Relaxed structures from a DFT study of Ni on Ga's site at the threading screw (c-type) dislocation in GaN (P63mc)

They can include metastable forms and reference structures, such as a clean host or a free molecule. Learned potentials proposed many of the starting structures, and made any amorphous part.

The defect in the dipole's cell (Ga335N336Ni, charge -1), relaxed in r2SCAN:
672
Lattice="17.5781 -19.2567 2.5678 20.6375 19.2567 -2.5087 0 0 10.3674" pbc="T T T"
N 15.379 13.288 -1.378
N 16.967 10.529 -1.332
N 23.312 10.558 -1.301
N 24.889 13.33 -1.288
N 20.137 10.55 -1.238
N 18.538 13.313 -1.178
N 21.714 13.324 -1.153
N 23.281 16.095 -0.982
Ga 13.753 8.694 -0.913
Ga 26.525 8.723 -0.892
N 20.103 16.086 -0.933
Ga 15.345 11.449 -0.792
Ga 15.352 5.946 -0.658
Ga 24.945 5.964 -0.689
Ga 16.945 8.7 -0.68
Ga 23.336 8.719 -0.669
Ga 24.922 11.475 -0.731
Ga 20.14 8.714 -0.597
Ga 18.532 11.46 -0.611
Ga 21.728 11.468 -0.593
Ga 16.922 14.212 -0.56
Ga 18.553 5.958 -0.511
Ga 21.75 5.967 -0.519
Ga 23.312 14.222 -0.503
Ga 23.365 3.223 -0.361
Ga 20.115 14.215 -0.449
Ga 16.968 3.209 -0.33
Ga 20.168 3.216 -0.286
N 4.24 3.237 -0.243
Ga 18.497 16.96 -0.223
Ga 21.688 16.966 -0.214
Ga 12.201 0.461 0.021
Ga 15.397 0.466 -0.01
Ga 18.594 0.468 -0.003
Ga 21.792 0.474 -0.004
N 32.811 3.25 0.018
N 7.49 3.225 0.064
N 9.261 0.386 0.237
Ga 2.621 2.287 0.241
Ga 23.41 -2.266 0.367
Ga 5.82 2.284 0.359
Ga 34.436 2.275 0.404
N 28.26 -3.213 0.485
Ga 13.83 -2.281 0.481
N 9.051 5.944 0.505
N 31.229 5.983 0.475
Ga 26.609 -2.255 0.598
N 29.566 3.257 0.628
Ga 31.244 2.306 0.691
N 10.62 8.697 0.698
N 29.654 8.74 0.733
Ga 24.995 -5.017 0.773
N 8.946 -3.142 0.779
N 10.738 3.209 0.81
N 7.426 -5.922 0.921
Ga 12.244 -5.02 0.909
Ga 10.633 -2.242 0.939
Ga 9.048 2.384 0.875
Ga 7.391 5.029 0.876
Ga 32.869 5.033 0.858
N 28.059 5.982 0.92
N 12.224 5.939 0.974
N 13.795 8.692 1.043
Ga 10.648 -7.768 1.141
Ga 26.57 -7.788 1.079
N 26.482 8.739 1.064
Ga 28.16 -5.008 1.19
N 31.404 -3.208 1.162
Ga 8.986 7.776 1.151
N 15.39 11.439 1.163
N 24.895 11.5 1.225
N 5.806 -3.162 1.32
N 26.504 3.174 1.304
Ga 29.706 5.04 1.313
N 15.377 5.916 1.299
N 24.909 5.955 1.266
N 16.967 8.685 1.275
N 23.315 8.721 1.285
N 18.551 11.465 1.343
Ga 29.74 -7.796 1.448
Ga 9.059 -4.982 1.364
Ga 29.795 -2.116 1.441
N 13.806 3.134 1.438
Ga 10.583 5.021 1.393
N 18.56 5.93 1.444
N 21.739 5.945 1.436
N 20.141 8.706 1.357
N 21.722 11.481 1.361
N 16.969 14.228 1.396
Ga 7.475 -7.77 1.498
N 34.51 -3.17 1.539
Ga 12.165 7.784 1.539
Ga 28.111 7.809 1.541
N 20.129 14.238 1.505
N 23.301 14.254 1.452
N 16.982 3.162 1.628
N 23.35 3.178 1.596
Ga 31.322 -5.043 1.699
N 7.158 -0.369 1.669
N 28.322 0.368 1.652
N 20.168 3.175 1.67
Ga 13.755 10.535 1.652
Ga 26.518 10.568 1.715
N 18.533 16.996 1.732
N 21.7 17.003 1.741
Ga 5.869 -5.03 1.787
N 4.154 -0.39 1.814
Ga 28.143 2.297 1.792
Ga 26.538 5.047 1.795
Ga 15.349 7.78 1.842
Ga 24.933 7.806 1.841
Ga 7.389 -2.251 1.893
N 1.009 -0.407 1.866
N 32.875 -0.383 1.909
N 36.049 -0.407 1.939
N 15.422 0.393 1.946
N 25.011 0.404 1.91
Ga 13.756 5.025 1.868
Ga 16.947 10.528 1.899
Ga 23.33 10.559 1.927
Ga 15.359 13.261 1.853
Ga 24.92 13.32 1.94
N 12.255 0.289 1.976
N 18.604 0.416 1.954
N 21.798 0.42 1.954
Ga 18.548 7.789 1.997
Ga 21.742 7.801 1.998
Ga 20.136 10.547 1.992
N 29.566 -0.247 2.122
Ga 12.233 2.219 2.055
Ga 16.957 5.039 2.095
Ga 23.35 5.052 2.071
Ga 18.53 13.291 2.052
Ga 21.723 13.304 2.076
Ga 4.237 -2.279 2.194
Ga 32.884 -2.3 2.177
N 2.611 2.35 2.197
Ga 20.156 5.047 2.156
Ga 23.308 16.059 2.245
N 15.386 -16.026 2.321
N 18.599 -16.025 2.261
N 17.023 -2.336 2.275
N 20.218 -2.328 2.253
N 23.425 -2.327 2.326
Ga 8.803 0.344 2.314
Ga 15.39 2.287 2.315
Ga 24.965 2.302 2.25
N 5.799 2.379 2.309
Ga 20.11 16.045 2.295
N 13.84 -2.36 2.434
Ga 18.578 2.298 2.39
Ga 21.771 2.303 2.38
N 34.429 2.343 2.366
N 16.997 -13.288 2.51
N 20.207 -13.287 2.516
N 18.618 -5.07 2.481
N 21.817 -5.065 2.526
N 18.607 -10.548 2.609
N 17.012 -7.81 2.63
N 20.214 -7.807 2.615
N 15.422 -5.077 2.584
N 26.662 -2.346 2.572
Ga 2.587 0.461 2.599
Ga 5.708 0.473 2.591
N 13.791 -13.278 2.659
N 23.421 -13.294 2.695
N 15.403 -10.547 2.687
N 21.814 -10.549 2.686
N 25.017 -5.054 2.728
Ga 17.018 -0.452 2.695
Ga 20.204 -0.446 2.69
Ga 23.404 -0.435 2.704
Ga 26.614 -0.433 2.703
Ga 34.459 0.438 2.72
Ga 37.635 0.452 2.682
Ga 31.349 0.567 2.674
N 31.217 2.465 2.665
Ga 16.999 -16.974 2.815
N 13.813 -7.81 2.796
N 23.415 -7.804 2.752
Ga 13.852 -0.458 2.752
N 8.962 2.27 2.832
N 7.42 5.057 2.83
N 32.848 5.091 2.815
N 25.016 -10.556 2.918
N 12.2 -10.528 2.911
N 12.232 -5.087 2.861
N 10.679 -2.419 2.899
N 26.604 -7.803 3.036
Ga 18.626 -3.2 2.972
Ga 21.818 -3.189 3.003
Ga 4.194 3.21 2.983
Ga 15.409 -14.226 3.133
Ga 18.6 -14.223 3.067
N 10.608 -7.765 3.099
N 28.21 -5.067 3.146
Ga 15.45 -3.207 3.065
Ga 10.717 -0.533 3.108
N 9.031 7.762 3.11
Ga 21.788 -14.222 3.152
Ga 17.013 -11.471 3.241
Ga 20.199 -11.467 3.243
Ga 17.032 -5.959 3.202
Ga 20.215 -5.951 3.178
Ga 25.022 -3.166 3.17
Ga 15.431 -8.717 3.343
Ga 18.615 -8.712 3.257
Ga 21.8 -8.707 3.322
Ga 23.4 -5.941 3.303
N 9.007 -4.988 3.325
Ga 7.373 3.177 3.276
Ga 32.863 3.21 3.254
N 29.632 5.048 3.273
Ga 13.826 -11.465 3.391
Ga 23.383 -11.47 3.405
N 29.787 -7.806 3.406
Ga 13.855 -5.97 3.384
Ga 12.303 -3.237 3.365
N 10.628 4.969 3.355
Ga 24.978 -8.712 3.537
N 7.429 -7.749 3.456
N 29.956 -2.449 3.453
N 12.206 7.749 3.497
N 28.066 7.804 3.498
Ga 12.238 -8.7 3.571
Ga 26.567 -5.948 3.602
N 13.789 10.526 3.608
Ga 10.648 -11.459 3.681
Ga 10.653 -5.93 3.727
N 31.411 -5.088 3.651
N 5.838 -4.978 3.746
Ga 28.234 -3.217 3.674
N 27.959 2.273 3.745
Ga 8.979 5.923 3.729
Ga 31.287 5.951 3.701
N 26.484 10.569 3.671
N 13.799 4.984 3.826
N 26.463 5.046 3.753
N 15.379 7.762 3.797
N 24.896 7.805 3.797
N 15.368 13.305 3.806
Ga 9.06 -8.69 3.901
Ga 28.151 -8.716 3.87
N 7.423 -2.171 3.852
Ga 29.647 3.206 3.863
Ga 10.573 8.698 3.924
N 16.962 10.536 3.853
N 20.133 10.555 3.946
N 23.308 10.565 3.882
N 24.887 13.332 3.897
Ga 29.747 -5.97 4.039
Ga 9.075 -3.163 3.983
N 12.244 2.177 4
Ga 10.566 3.137 4.003
N 16.972 5.011 4.05
N 23.31 5.037 4.025
N 18.554 7.779 3.951
N 21.726 7.795 3.952
Ga 29.701 8.723 3.961
N 18.531 13.32 4.008
N 21.71 13.328 4.031
Ga 7.473 -5.927 4.148
N 32.975 -2.265 4.129
N 20.145 5.026 4.11
Ga 28.11 5.972 4.148
N 4.245 -2.233 4.151
Ga 29.73 -0.683 4.163
N 24.881 2.277 4.205
Ga 12.157 5.93 4.2
N 23.278 16.097 4.202
N 15.388 2.247 4.269
N 18.566 2.264 4.344
N 21.735 2.273 4.334
Ga 13.751 8.699 4.27
Ga 26.521 8.729 4.293
N 20.094 16.091 4.252
Ga 31.366 -3.291 4.415
Ga 15.34 11.46 4.392
Ga 5.887 -3.174 4.545
N 5.84 0.533 4.524
Ga 26.516 3.253 4.541
Ga 15.349 5.949 4.526
Ga 24.929 5.984 4.496
Ga 16.942 8.705 4.504
Ga 23.33 8.727 4.515
Ga 24.92 11.478 4.453
N 20.165 -0.483 4.645
N 31.32 0.441 4.619
N 2.631 0.5 4.552
N 37.655 0.49 4.637
Ga 20.136 8.718 4.587
Ga 18.528 11.466 4.573
Ga 21.725 11.473 4.591
Ga 16.913 14.222 4.628
N 13.78 -0.506 4.709
N 16.983 -0.489 4.651
N 23.315 -0.482 4.658
N 26.377 -0.499 4.658
N 34.476 0.48 4.675
Ga 13.748 3.199 4.66
Ga 18.547 5.962 4.673
Ga 21.74 5.975 4.665
Ga 20.111 14.219 4.735
Ga 23.309 14.224 4.681
N 16.995 -16.917 4.773
Ga 34.501 -3.223 4.768
Ga 23.338 3.237 4.822
N 18.604 -3.226 4.928
Ga 7.499 -0.403 4.907
Ga 27.971 0.523 4.863
N 4.241 3.237 4.941
Ga 16.962 3.212 4.854
Ga 20.155 3.222 4.898
N 18.599 -14.176 5.022
N 15.396 -3.229 5.022
N 21.807 -3.225 4.959
Ga 4.245 -0.449 5.047
Ga 18.485 16.964 4.964
Ga 21.682 16.967 4.971
N 15.399 -14.179 5.089
N 21.797 -14.169 5.106
N 20.214 -5.965 5.132
N 25.013 -3.227 5.128
Ga 1.038 -0.46 5.095
Ga 32.858 -0.497 5.119
N 10.463 -0.404 5.09
N 17.004 -11.442 5.195
N 20.206 -11.44 5.196
N 18.61 -8.704 5.21
N 17.008 -5.965 5.157
Ga 36.062 -0.474 5.173
Ga 12.199 0.462 5.205
Ga 15.391 0.467 5.174
Ga 18.578 0.469 5.182
Ga 21.749 0.48 5.183
Ga 24.885 0.507 5.151
N 7.49 3.225 5.247
N 32.8 3.205 5.21
N 13.804 -11.436 5.346
N 15.405 -8.701 5.298
N 21.815 -8.707 5.276
N 13.797 -5.958 5.341
N 23.42 -5.968 5.26
N 12.168 -3.202 5.329
N 23.409 -11.453 5.359
N 9.26 0.386 5.421
Ga 2.622 2.287 5.425
Ga 15.401 -16.061 5.545
Ga 18.589 -16.052 5.489
N 12.198 -8.695 5.528
N 25.016 -8.723 5.493
Ga 17.013 -2.283 5.504
Ga 20.203 -2.279 5.48
Ga 23.39 -2.267 5.548
Ga 5.821 2.284 5.543
N 10.607 -11.452 5.638
N 26.619 -5.964 5.56
N 28.249 -3.174 5.64
Ga 34.445 2.258 5.588
Ga 17.005 -13.304 5.738
Ga 20.189 -13.298 5.745
N 10.589 -5.929 5.687
Ga 18.615 -5.034 5.711
Ga 13.828 -2.281 5.665
N 9.051 5.944 5.689
N 31.23 5.967 5.658
Ga 18.605 -10.545 5.839
N 28.198 -8.733 5.828
Ga 20.206 -7.788 5.845
Ga 15.429 -5.036 5.814
Ga 21.803 -5.029 5.755
Ga 26.567 -2.248 5.765
Ga 31.251 2.167 5.844
N 29.596 3.191 5.814
Ga 13.828 -13.297 5.89
Ga 23.373 -13.304 5.921
Ga 15.422 -10.545 5.917
Ga 21.792 -10.544 5.914
N 9.018 -8.692 5.858
Ga 17.02 -7.79 5.861
N 10.62 8.697 5.881
N 29.656 8.734 5.918
Ga 13.833 -7.788 6.027
Ga 23.392 -7.787 5.981
N 29.786 -5.958 5.995
Ga 24.983 -5.019 5.957
N 8.944 -3.142 5.963
N 10.738 3.21 5.994
Ga 32.862 5.003 6.041
Ga 24.979 -10.556 6.145
Ga 12.236 -10.541 6.139
N 7.425 -5.92 6.105
Ga 12.243 -5.02 6.093
Ga 10.632 -2.242 6.123
Ga 9.048 2.383 6.059
Ga 7.391 5.029 6.06
N 28.071 5.961 6.103
N 12.224 5.94 6.157
N 13.794 8.695 6.226
N 26.487 8.732 6.248
Ga 10.648 -7.767 6.326
Ga 26.569 -7.783 6.262
Ga 8.985 7.775 6.335
N 15.385 11.449 6.346
Ga 28.148 -4.986 6.361
N 31.349 -3.156 6.355
N 24.896 11.498 6.409
Ga 9.059 -4.982 6.548
N 5.805 -3.161 6.504
N 26.511 3.168 6.503
Ga 29.718 5.002 6.483
N 15.377 5.918 6.483
N 24.913 5.952 6.453
N 16.965 8.689 6.458
N 20.14 8.708 6.541
N 23.317 8.72 6.47
N 18.547 11.471 6.527
N 21.721 11.482 6.545
Ga 29.736 -7.786 6.633
N 13.805 3.134 6.622
Ga 10.584 5.021 6.576
N 18.559 5.932 6.628
N 21.739 5.945 6.621
N 16.958 14.242 6.582
N 23.299 14.254 6.636
Ga 7.474 -7.768 6.682
N 34.489 -3.156 6.727
Ga 29.703 -2.166 6.749
Ga 12.165 7.784 6.722
Ga 28.117 7.795 6.723
N 20.125 14.242 6.689
N 28.234 0.339 6.844
N 16.981 3.163 6.811
N 23.348 3.177 6.78
Ga 13.753 10.538 6.835
Ga 31.311 -5.019 6.874
N 7.157 -0.369 6.853
N 20.166 3.176 6.855
Ga 26.52 10.564 6.899
N 18.521 17.002 6.917
N 21.695 17.003 6.926
Ga 5.868 -5.029 6.972
N 4.151 -0.389 6.998
N 29.562 -0.231 6.954
Ga 28.154 2.273 6.979
Ga 26.543 5.044 6.985
Ga 15.349 7.782 7.025
Ga 24.935 7.804 7.027
Ga 15.348 13.272 7.037
Ga 7.388 -2.251 7.077
N 1 -0.406 7.051
N 36.025 -0.403 7.131
N 32.778 -0.346 7.101
N 15.42 0.393 7.131
N 18.6 0.416 7.139
N 21.791 0.42 7.142
N 24.998 0.403 7.115
Ga 13.756 5.026 7.052
Ga 16.944 10.532 7.082
Ga 23.33 10.559 7.111
Ga 24.92 13.319 7.123
N 12.254 0.289 7.161
Ga 12.234 2.219 7.239
Ga 18.547 7.791 7.181
Ga 21.742 7.802 7.182
Ga 20.134 10.55 7.175
Ga 18.523 13.299 7.235
Ga 16.957 5.04 7.279
Ga 20.156 5.048 7.34
Ga 23.351 5.052 7.256
Ga 21.72 13.306 7.259
N 18.601 -16.025 7.445
Ga 4.235 -2.279 7.378
N 20.212 -2.327 7.437
Ga 32.859 -2.265 7.358
Ga 24.964 2.302 7.439
N 2.61 2.35 7.381
Ga 23.305 16.06 7.428
N 15.388 -16.03 7.502
N 17.02 -2.336 7.459
N 23.41 -2.328 7.507
Ga 8.801 0.343 7.498
Ga 15.389 2.287 7.499
N 34.43 2.345 7.545
N 5.798 2.378 7.493
Ga 20.101 16.05 7.478
N 13.839 -2.36 7.618
Ga 18.578 2.298 7.574
Ga 21.771 2.304 7.566
N 16.995 -13.29 7.694
N 20.207 -13.287 7.7
N 18.615 -5.071 7.666
N 21.812 -5.066 7.71
N 26.626 -2.356 7.742
N 13.784 -13.292 7.846
N 18.605 -10.55 7.793
N 17.01 -7.812 7.815
N 20.212 -7.809 7.799
N 15.42 -5.078 7.768
Ga 2.581 0.461 7.783
Ga 5.706 0.473 7.775
N 31.215 2.374 7.841
N 23.421 -13.294 7.879
N 15.4 -10.552 7.872
N 21.813 -10.55 7.869
N 23.412 -7.807 7.936
N 25.006 -5.06 7.913
Ga 13.851 -0.458 7.936
Ga 17.017 -0.453 7.88
Ga 20.202 -0.446 7.877
Ga 23.401 -0.437 7.893
Ga 26.629 -0.443 7.897
Ga 34.401 0.442 7.89
Ga 37.619 0.452 7.866
Ga 17.001 -16.976 7.999
N 13.812 -7.813 7.98
N 12.232 -5.088 8.045
Ga 31.122 0.472 7.975
N 8.962 2.269 8.016
N 7.419 5.056 8.014
N 32.839 5.069 7.994
N 25.014 -10.559 8.101
N 12.198 -10.534 8.095
N 10.678 -2.42 8.084
N 26.599 -7.81 8.217
Ga 15.448 -3.208 8.249
Ga 18.623 -3.2 8.156
Ga 21.81 -3.19 8.187
Ga 4.193 3.21 8.166
Ga 15.408 -14.231 8.319
Ga 18.599 -14.224 8.251
Ga 21.787 -14.223 8.336
N 10.608 -7.768 8.283
N 28.189 -5.074 8.319
Ga 10.717 -0.534 8.292
N 9.031 7.76 8.293
Ga 17.012 -11.473 8.425
Ga 20.198 -11.468 8.427
Ga 18.613 -8.713 8.441
Ga 17.03 -5.96 8.386
Ga 20.212 -5.952 8.362
Ga 25.004 -3.171 8.352
Ga 32.845 3.176 8.419
N 29.642 5.035 8.444
Ga 15.429 -8.72 8.527
Ga 21.797 -8.709 8.506
Ga 23.393 -5.946 8.488
N 9.006 -4.989 8.509
Ga 12.303 -3.238 8.549
Ga 7.373 3.176 8.46
N 10.628 4.967 8.539
Ga 13.822 -11.474 8.575
Ga 23.382 -11.471 8.588
N 7.43 -7.752 8.64
N 29.784 -7.802 8.59
Ga 13.854 -5.972 8.568
Ga 24.975 -8.717 8.72
N 29.837 -2.435 8.669
N 12.206 7.746 8.681
N 28.07 7.794 8.68
Ga 12.237 -8.704 8.755
Ga 26.557 -5.959 8.783
N 31.399 -5.07 8.823
N 13.793 10.519 8.791
Ga 10.649 -11.471 8.864
Ga 10.653 -5.932 8.911
N 5.838 -4.979 8.93
Ga 28.172 -3.237 8.893
N 28.041 2.187 8.944
N 26.488 5.011 8.941
Ga 8.979 5.921 8.913
Ga 31.29 5.946 8.883
N 26.486 10.564 8.854
N 7.422 -2.172 9.036
Ga 29.679 3.199 9.037
N 13.801 4.982 9.01
N 15.381 7.758 8.981
N 24.904 7.79 8.981
Ga 9.061 -8.695 9.085
Ga 28.15 -8.716 9.054
N 18.558 7.775 9.135
N 21.731 7.788 9.136
Ga 10.574 8.694 9.108
Ga 29.702 8.719 9.144
Ga 29.737 -5.963 9.218
Ga 9.074 -3.164 9.167
N 12.246 2.176 9.184
Ga 10.568 3.136 9.187
N 16.975 5.008 9.234
N 23.322 5.026 9.209
Ga 7.472 -5.929 9.332
N 4.243 -2.233 9.335
N 32.944 -2.227 9.311
N 20.152 5.021 9.294
Ga 28.12 5.962 9.332
N 24.916 2.262 9.389
Ga 12.158 5.928 9.384
N 15.393 2.246 9.453
N 18.575 2.263 9.529
N 21.754 2.269 9.519
Ga 31.329 -3.276 9.586
Ni 30.133 -0.868 9.614
Ga 5.885 -3.175 9.728
N 2.627 0.5 9.736
N 5.838 0.532 9.708
Ga 26.569 3.201 9.718
N 16.994 -0.489 9.835
N 20.192 -0.481 9.832
N 23.387 -0.479 9.848
N 34.448 0.499 9.848
N 37.645 0.492 9.821
Ga 13.751 3.197 9.844
Ga 34.478 -3.204 9.95
N 13.784 -0.506 9.893
N 26.579 -0.482 9.863
N 16.993 -16.917 9.956
Ga 28.288 0.413 10.007
N 31.221 0.578 10.033
N 18.611 -3.224 10.112
N 21.821 -3.22 10.144
Ga 7.499 -0.403 10.091
N 18.598 -14.176 10.206
N 15.399 -3.228 10.206
Ga 4.242 -0.449 10.23
N 15.398 -14.182 10.274
N 21.796 -14.169 10.29
N 17.009 -5.965 10.341
N 20.218 -5.963 10.317
N 25.039 -3.217 10.316
Ga 1.031 -0.459 10.277
Ga 36.042 -0.464 10.347
N 10.464 -0.404 10.274
Ga 32.824 -0.445 10.318
Ga 24.999 0.487 10.313
N 17.004 -11.443 10.379
N 20.206 -11.44 10.38
N 18.611 -8.703 10.394
N 23.426 -5.965 10.445
N 23.409 -11.453 10.543
N 13.801 -11.444 10.53
N 15.405 -8.703 10.481
N 21.816 -8.706 10.46
N 13.798 -5.958 10.525
N 12.169 -3.202 10.513
Ga 15.397 -16.065 10.73
Ga 18.587 -16.053 10.672
N 12.199 -8.696 10.712
N 25.016 -8.725 10.677
N 26.624 -5.973 10.743
Ga 17.018 -2.283 10.688
Ga 20.213 -2.278 10.664
N 10.608 -11.457 10.821
Ga 17.003 -13.305 10.922
Ga 20.188 -13.298 10.928
N 10.59 -5.93 10.871
Ga 18.618 -5.033 10.895
Ga 21.808 -5.027 10.939
Ga 18.605 -10.545 11.022
N 9.018 -8.695 11.041
N 28.199 -8.738 11.011
Ga 17.02 -7.79 11.044
Ga 20.207 -7.786 11.029
Ga 15.43 -5.036 10.997
Ga 13.82 -13.308 11.069
Ga 23.373 -13.305 11.105
Ga 15.42 -10.548 11.1
Ga 21.792 -10.544 11.098
Ga 13.833 -7.789 11.21
Ga 23.395 -7.786 11.165
N 29.796 -5.973 11.176
Ga 24.978 -10.557 11.329
Ga 12.237 -10.543 11.322
